Relaxed surfaces of Zn3Co2 (I4/mmm)

Miller indices refer to the conventional cell with roughly a = 2.7 Å, c = 16.9 Å. A slab's termination, or an adsorbate's site, needn't be the most stable one. Unless it was free, the lattice is the bulk crystal's, which may come from another functional.

A (001) slab (4 Co and 6 Zn atoms, net moment 5.8 μB), relaxed in r2SCAN+rVV10:
10
Lattice="2.6422 0 0 0 2.6422 0 0 0 29.7372" pbc="T T F"
Zn 0 0 7.031
Co 1.321 1.321 8.713
Zn 0 0 10.449
Co 1.321 1.321 12.175
Zn 0 0 13.903
Zn 1.321 1.321 15.834
Co 0 0 17.562
Zn 1.321 1.321 19.288
Co 0 0 21.024
Zn 1.321 1.321 22.706
